Relaxed surfaces of IrSn2Ge (P21/c)

Miller indices refer to the conventional cell with roughly a = 8.8 Å, b = 6.0 Å, c = 6.6 Å, beta = 104.7°. A slab's termination, or an adsorbate's site, needn't be the most stable one. Unless it was free, the lattice is the bulk crystal's, which may come from another functional.

A (100) slab with C added as an adsorbate (1 C, 4 Ge, 4 Ir and 8 Sn atoms), relaxed in RPBE with the first 8 atoms held:
17
Lattice="6.1736 0 0 0 6.5799 0 0 0 20.1921" pbc="T T F"
Sn 4.174 2.494 5.731
Sn 5.086 5.784 5.731
Sn 1.085 1.504 6.291
Sn 2.002 4.794 6.291
Ir 3.225 0.38 7.498
Ir 6.035 3.67 7.498
Ge 5.046 1.659 8.626
Ge 4.214 4.949 8.626
Ge 1.179 0.26 9.041
Ge 1.99 3.413 9.077
Ir 0.12 4.728 10.158
Ir 3.035 1.446 10.253
Sn 5.252 0.415 11.397
C 0.123 3.384 11.492
Sn 4.068 3.5 11.702
Sn 2.151 5.79 11.77
Sn 1.376 2.024 12.703

A (100) slab with C added as an adsorbate (1 C, 4 Ge, 4 Ir and 8 Sn atoms), relaxed in RPBE with the first 8 atoms held:
17
Lattice="6.1736 0 0 0 6.5799 0 0 0 20.1921" pbc="T T F"
Sn 4.174 2.494 5.731
Sn 5.086 5.784 5.731
Sn 1.085 1.504 6.291
Sn 2.002 4.794 6.291
Ir 3.225 0.38 7.498
Ir 6.035 3.67 7.498
Ge 5.046 1.659 8.626
Ge 4.214 4.949 8.626
Ge 1.947 3.553 9.047
Ge 1.147 0.14 9.118
Ir 2.984 1.562 10.123
Ir 0.048 4.683 10.2
Sn 4.705 0.071 11.425
Sn 3.989 3.56 11.725
Sn 0.964 1.825 11.817
C 0.004 3.761 12.097
Sn 1.5 5.318 12.61

A (100) slab with C added as an adsorbate (1 C, 4 Ge, 4 Ir and 8 Sn atoms), relaxed in RPBE with the first 8 atoms held:
17
Lattice="6.1736 0 0 0 6.5799 0 0 0 20.1921" pbc="T T F"
Sn 4.174 2.494 5.731
Sn 5.086 5.784 5.731
Sn 1.085 1.504 6.291
Sn 2.002 4.794 6.291
Ir 3.225 0.38 7.498
Ir 6.035 3.67 7.498
Ge 5.046 1.659 8.626
Ge 4.214 4.949 8.626
Ge 1.105 0.117 8.972
Ge 1.889 3.509 9.1
Ir 2.869 1.456 10.22
Ir 0.096 4.803 10.241
Sn 4.05 3.705 11.373
Sn 5.092 0.399 11.458
C 1.643 1.602 11.608
Sn 1.904 5.797 12.114
Sn 0.43 3.002 12.802

A (100) slab (4 Ge, 4 Ir and 8 Sn atoms), relaxed in RPBE with the first 8 atoms held:
16
Lattice="6.1736 0 0 0 6.5799 0 0 0 20.1921" pbc="T T F"
Sn 4.174 2.494 5.731
Sn 5.086 5.784 5.731
Sn 1.085 1.504 6.291
Sn 2.002 4.794 6.291
Ir 3.225 0.38 7.498
Ir 6.035 3.67 7.498
Ge 5.046 1.659 8.626
Ge 4.214 4.949 8.626
Ge 1.128 0.21 9.064
Ge 1.961 3.493 9.075
Ir 2.96 1.482 10.189
Ir 0.134 4.775 10.19
Sn 5.109 0.365 11.403
Sn 4.193 3.628 11.43
Sn 2.019 5.947 11.931
Sn 1.104 2.669 11.982

A (100) slab with CH3 added as an adsorbate (1 C, 4 Ge, 3 H, 4 Ir and 8 Sn atoms), relaxed in RPBE with the first 8 atoms held:
20
Lattice="6.1736 0 0 0 6.5799 0 0 0 20.1921" pbc="T T F"
Sn 4.174 2.494 5.731
Sn 5.086 5.784 5.731
Sn 1.085 1.504 6.291
Sn 2.002 4.794 6.291
Ir 3.225 0.38 7.498
Ir 6.035 3.67 7.498
Ge 5.046 1.659 8.626
Ge 4.214 4.949 8.626
Ge 1.978 3.498 9.007
Ge 1.146 0.172 9.056
Ir 2.918 1.519 10.218
Ir 0.17 4.755 10.212
Sn 5.068 0.341 11.382
Sn 4.158 3.661 11.403
Sn 0.93 2.559 11.8
Sn 2.007 5.96 11.94
C 1.276 2.873 13.981
H 2.319 3.145 14.178
H 0.609 3.668 14.338
H 1.035 1.927 14.48
